Relaxed structures: Pmmn RuB2(110) on P6422 TaSi2(10-10)

3 cells of RuB2(110) on 2 of TaSi2(10-10), with [1-11] along [0001]; the film is strained by −0.5% and −4.9% in the plane and +1.7% along its normal. The learned potential PET-MAD placed the film on the substrate, for up to three pairs of terminations. DFT then relaxed up to 6 Å on each side of the interface, with the rest of the substrate held and the rest of the film rigid, and the same atoms of each slab alone.

The interface (60 B, 30 Ru, 36 Si and 18 Ta atoms), relaxed in r2SCAN+rVV10:
144
Lattice="0 6.5525 0 -9.5344 0 0 0 0 38.4" pbc="T T F"
Si -8.162 2.404 7.548
Si -3.395 2.404 7.548
Si -6.132 6.343 7.552
Si -1.365 6.343 7.552
Si -4.768 4.369 7.975
Si -0.001 4.369 7.975
Ta -8.403 0.007 8.703
Ta -3.635 0.007 8.703
Ta -5.897 2.18 8.707
Ta -1.13 2.18 8.707
Si -7.15 4.37 9.327
Si -2.383 4.37 9.327
Si -6.037 0.018 10.133
Si -1.27 0.018 10.133
Si -8.261 2.169 10.133
Si -3.494 2.169 10.133
Ta -4.77 4.369 10.751
Ta -0.003 4.369 10.751
Si -6.005 2.205 11.408
Si -1.238 2.205 11.408
Si -8.296 6.534 11.405
Si -3.529 6.534 11.405
Si -7.152 4.369 12.021
Si -2.385 4.369 12.021
Ta -5.959 0 12.786
Ta -1.192 0 12.786
Ta -8.343 2.184 12.786
Ta -3.575 2.184 12.786
Si -9.532 4.36 13.516
Si -4.769 4.372 13.507
Si -8.401 0.002 14.227
Si -3.646 0.013 14.207
Si -5.904 2.175 14.217
Si -1.124 2.168 14.228
Ta -7.162 4.371 14.793
Ta -2.373 4.374 14.777
Si -3.613 2.203 15.499
Si -1.121 6.529 15.531
Si -5.958 0.013 15.555
Si -8.336 2.143 15.56
Si -4.799 4.414 16.024
Si -9.512 4.322 16.076
Ta -3.617 0.034 16.892
Ta -5.896 2.243 16.912
Ta -1.143 2.111 16.986
Ta -8.375 6.443 17.069
Si -2.395 4.344 17.535
Si -7.151 4.287 18.194
Si -3.545 2.296 18.284
Si -8.26 2.126 18.352
Si -1.393 6.5 18.403
Si -5.936 0.259 18.468
Ta -4.642 4.613 18.64
Ta -0.189 4.254 18.709
B -2.464 3.955 19.875
B -3.24 6.529 19.926
B -9.475 2.261 20.091
B -8.776 5.883 20.104
B -5.576 1.587 20.237
Ru -2.026 1.828 20.189
B -6.274 4.321 20.225
Ru -7.696 1.125 20.602
Ru -1.375 5.659 20.754
Ru -5.232 6.17 20.802
Ru -4.43 3.224 20.864
Ru -8.246 3.874 20.89
B -0.942 3.515 21.027
B -3.365 5.098 21.05
B -0.151 0.73 21.054
B -3.95 1.254 21.151
B -6.445 2.822 21.197
B -7.26 5.633 21.167
B -1.537 2.55 22.489
B -8.603 0.987 22.603
B -2.283 5.35 22.616
B -4.645 0.392 22.679
B -5.417 3.135 22.711
B -7.857 4.75 22.711
Ru -1.074 0.547 23.13
Ru -0.432 4.285 23.105
Ru -3.554 2.076 23.238
Ru -7.403 2.683 23.249
Ru -4.248 4.888 23.193
Ru -6.774 6.484 23.161
B -9.528 2.259 23.624
B -2.403 3.833 23.636
B -3.137 0.053 23.671
B -5.579 1.636 23.69
B -6.327 4.434 23.675
B -8.789 6.039 23.653
B -0.6 1.347 25.142
B -4.513 1.951 25.142
B -6.956 3.531 25.142
B -1.335 4.135 25.142
B -3.778 5.715 25.142
B -7.691 6.319 25.142
Ru -2.691 0.875 25.635
Ru -6.506 1.497 25.649
Ru -9.047 3.059 25.635
Ru -3.328 3.681 25.649
Ru -5.869 5.243 25.635
Ru -0.15 5.865 25.649
B -4.684 0.423 26.142
B -8.596 1.023 26.142
B -1.506 2.608 26.142
B -5.418 3.207 26.142
B -7.862 4.792 26.142
B -2.239 5.392 26.142
B -9.24 0.14 27.616
B -3.619 0.741 27.61
B -6.062 2.325 27.616
B -0.441 2.925 27.61
B -2.884 4.509 27.616
B -6.797 5.11 27.61
Ru -5.61 0.296 28.092
Ru -8.156 1.863 28.063
Ru -2.432 2.481 28.092
Ru -4.978 4.047 28.063
Ru -8.788 4.665 28.092
Ru -1.8 6.231 28.063
B -0.607 1.409 28.619
B -4.518 2.009 28.609
B -6.963 3.593 28.619
B -1.34 4.194 28.609
B -3.785 5.777 28.619
B -7.696 6.378 28.609
B -5.151 1.081 30.2
B -9.039 1.698 30.193
B -1.973 3.265 30.2
B -5.861 3.882 30.193
B -8.33 5.449 30.2
B -2.683 6.066 30.193
Ru -7.225 0.617 30.511
Ru -1.499 1.24 30.529
Ru -4.047 2.801 30.511
Ru -7.856 3.424 30.529
Ru -0.869 4.985 30.511
Ru -4.678 5.609 30.529
B -9.26 0.188 30.991
B -3.61 0.815 30.975
B -6.082 2.372 30.991
B -0.432 2.999 30.975
B -2.904 4.556 30.991
B -6.788 5.184 30.975

The strained slab of Pmmn RuB2(110) alone (60 B and 30 Ru atoms), relaxed in r2SCAN+rVV10:
90
Lattice="0 6.5525 0 -9.5344 0 0 0 0 24" pbc="T T F"
B -5.544 1.537 6.639
B -9.438 2.152 6.625
B -2.366 3.721 6.639
B -6.26 4.336 6.625
B -8.723 5.905 6.639
B -3.081 6.52 6.625
Ru -7.649 1.112 7.102
Ru -1.935 1.72 7.123
Ru -4.471 3.296 7.102
Ru -8.291 3.904 7.123
Ru -1.293 5.48 7.102
Ru -5.113 6.088 7.123
B -4.007 1.269 7.444
B -0.829 3.453 7.444
B -7.185 5.637 7.444
B -0.125 0.65 7.457
B -6.481 2.834 7.457
B -3.303 5.018 7.457
B -4.641 0.353 9.01
B -8.554 0.951 9.002
B -1.463 2.538 9.01
B -5.376 3.135 9.002
B -7.819 4.722 9.01
B -2.198 5.32 9.002
Ru -3.542 2.072 9.534
Ru -0.363 4.256 9.534
Ru -6.72 6.44 9.534
Ru -1.015 0.496 9.57
Ru -7.371 2.68 9.57
Ru -4.193 4.865 9.57
B -3.104 0.044 10.017
B -5.544 1.634 10.024
B -9.461 2.228 10.017
B -2.365 3.818 10.024
B -6.282 4.412 10.017
B -8.722 6.003 10.024
B -0.559 1.34 11.501
B -4.473 1.944 11.5
B -6.916 3.525 11.501
B -1.294 4.128 11.5
B -3.738 5.709 11.501
B -7.651 6.313 11.5
Ru -2.651 0.868 11.993
Ru -6.466 1.49 12.007
Ru -9.007 3.052 11.993
Ru -3.288 3.674 12.007
Ru -5.829 5.237 11.993
Ru -0.11 5.858 12.007
B -4.644 0.417 12.501
B -8.556 1.017 12.5
B -1.466 2.601 12.501
B -5.377 3.201 12.5
B -7.822 4.785 12.501
B -2.199 5.385 12.5
B -9.2 0.134 13.975
B -3.579 0.735 13.968
B -6.022 2.318 13.975
B -0.4 2.919 13.968
B -2.844 4.502 13.975
B -6.757 5.103 13.968
Ru -8.116 1.856 14.421
Ru -4.938 4.04 14.421
Ru -1.76 6.225 14.421
Ru -5.57 0.29 14.451
Ru -2.391 2.474 14.451
Ru -8.748 4.658 14.451
B -0.567 1.402 14.977
B -4.478 2.003 14.968
B -6.923 3.586 14.977
B -1.3 4.187 14.968
B -3.745 5.77 14.977
B -7.656 6.371 14.968
B -5.111 1.074 16.558
B -8.999 1.691 16.551
B -1.933 3.258 16.558
B -5.821 3.875 16.551
B -8.29 5.443 16.558
B -2.643 6.059 16.551
Ru -7.185 0.61 16.869
Ru -1.459 1.234 16.887
Ru -4.007 2.794 16.869
Ru -7.816 3.418 16.887
Ru -0.829 4.978 16.869
Ru -4.637 5.602 16.887
B -9.22 0.181 17.35
B -3.57 0.808 17.334
B -6.042 2.365 17.35
B -0.392 2.993 17.334
B -2.864 4.549 17.35
B -6.748 5.177 17.334

The interface (60 B, 30 Ru, 36 Si and 18 Ta atoms), relaxed in r2SCAN+rVV10:
144
Lattice="0 6.5525 0 -9.5344 0 0 0 0 38.4" pbc="T T F"
Ta -7.15 4.369 7.527
Ta -2.383 4.369 7.527
Si -6.05 0.061 7.836
Si -1.283 0.061 7.836
Si -8.241 2.124 7.84
Si -3.474 2.124 7.84
Si -9.533 4.371 8.479
Si -4.766 4.371 8.479
Ta -5.968 2.202 9.294
Ta -1.201 2.202 9.294
Ta -8.334 6.541 9.288
Ta -3.567 6.541 9.288
Si -7.15 4.37 10.115
Si -2.383 4.37 10.115
Si -8.304 2.187 10.662
Si -3.537 2.187 10.662
Si -5.997 6.548 10.658
Si -1.23 6.548 10.658
Ta -4.768 4.366 11.37
Ta 0 4.366 11.37
Si -8.283 0.004 11.991
Si -3.516 0.004 11.991
Si -6.018 2.18 11.995
Si -1.251 2.18 11.995
Si -7.151 4.368 12.637
Si -2.384 4.368 12.637
Ta -5.959 0 13.392
Ta -1.192 0 13.392
Ta -8.343 2.184 13.392
Ta -3.575 2.184 13.392
Si -9.524 4.369 14.165
Si -4.777 4.366 14.162
Si -5.916 2.192 14.808
Si -1.13 2.185 14.806
Si -3.636 6.54 14.785
Si -8.382 6.551 14.811
Ta -2.382 4.37 15.406
Ta -7.15 4.375 15.464
Si -5.886 0.019 16.117
Si -8.415 2.171 16.109
Si -3.645 2.204 16.083
Si -1.099 6.539 16.083
Si -4.757 4.39 16.798
Si -0.02 4.353 16.832
Ta -3.465 0.016 17.518
Ta -1.247 2.128 17.55
Ta -5.942 2.195 17.62
Ta -8.311 6.528 17.595
Si -7.237 4.364 18.346
Si -2.318 4.418 18.329
Si -8.474 2.336 18.73
Si -3.653 2.452 18.694
Si -5.73 6.404 18.713
Si -1.086 6.387 18.751
B -9.088 5.691 20.043
B -3.659 6.215 20.04
B -0.402 1.993 20.1
B -6.013 1.319 20.169
B -2.841 3.562 20.226
B -6.696 4.113 20.323
Ru -2.411 1.44 20.546
Ru -8.095 0.898 20.731
Ru -4.898 3.043 20.765
Ru -1.702 5.233 20.799
Ru -8.739 3.679 20.858
Ru -5.571 5.832 20.973
B -0.546 0.435 21.163
B -4.457 1.009 21.237
B -6.888 2.579 21.237
B -1.298 3.166 21.163
B -3.722 4.816 21.239
B -7.661 5.405 21.217
B -1.913 2.258 22.64
B -9.003 0.699 22.683
B -5.825 2.881 22.73
B -8.255 4.487 22.742
B -2.643 5.062 22.728
B -5.072 0.12 22.781
Ru -1.468 0.25 23.207
Ru -3.974 1.824 23.241
Ru -0.805 3.983 23.218
Ru -7.184 6.215 23.247
Ru -7.816 2.426 23.275
Ru -4.613 4.597 23.287
B -0.378 1.968 23.72
B -2.79 3.55 23.738
B -6.721 4.165 23.731
B -9.184 5.751 23.739
B -3.538 6.337 23.75
B -5.99 1.388 23.752
B -1 1.078 25.213
B -4.914 1.682 25.213
B -7.357 3.262 25.213
B -1.736 3.866 25.213
B -4.179 5.446 25.213
B -8.092 6.05 25.213
Ru -3.092 0.606 25.706
Ru -6.907 1.227 25.72
Ru -9.448 2.79 25.706
Ru -3.729 3.411 25.72
Ru -6.27 4.974 25.706
Ru -0.551 5.596 25.72
B -5.085 0.154 26.213
B -8.996 0.754 26.213
B -1.907 2.338 26.213
B -5.818 2.938 26.213
B -8.263 4.522 26.213
B -2.64 5.122 26.213
B -4.019 0.472 27.68
B -6.463 2.055 27.687
B -0.841 2.656 27.68
B -3.285 4.239 27.687
B -7.198 4.84 27.68
B -0.107 6.424 27.687
Ru -8.557 1.594 28.134
Ru -5.379 3.778 28.134
Ru -2.2 5.962 28.134
Ru -6.01 0.027 28.163
Ru -2.832 2.211 28.163
Ru -9.189 4.395 28.163
B -1.008 1.139 28.689
B -4.919 1.74 28.68
B -7.364 3.323 28.689
B -1.741 3.924 28.68
B -4.186 5.508 28.689
B -8.097 6.108 28.68
B -5.552 0.812 30.27
B -9.44 1.428 30.263
B -2.374 2.996 30.27
B -6.262 3.612 30.263
B -8.73 5.18 30.27
B -3.084 5.796 30.263
Ru -7.626 0.347 30.581
Ru -1.9 0.971 30.6
Ru -4.448 2.532 30.581
Ru -8.257 3.155 30.6
Ru -1.27 4.716 30.581
Ru -5.078 5.339 30.6
B -4.011 0.546 31.046
B -0.833 2.73 31.046
B -7.189 4.914 31.046
B -6.483 2.102 31.062
B -3.305 4.287 31.062
B -0.127 6.471 31.062
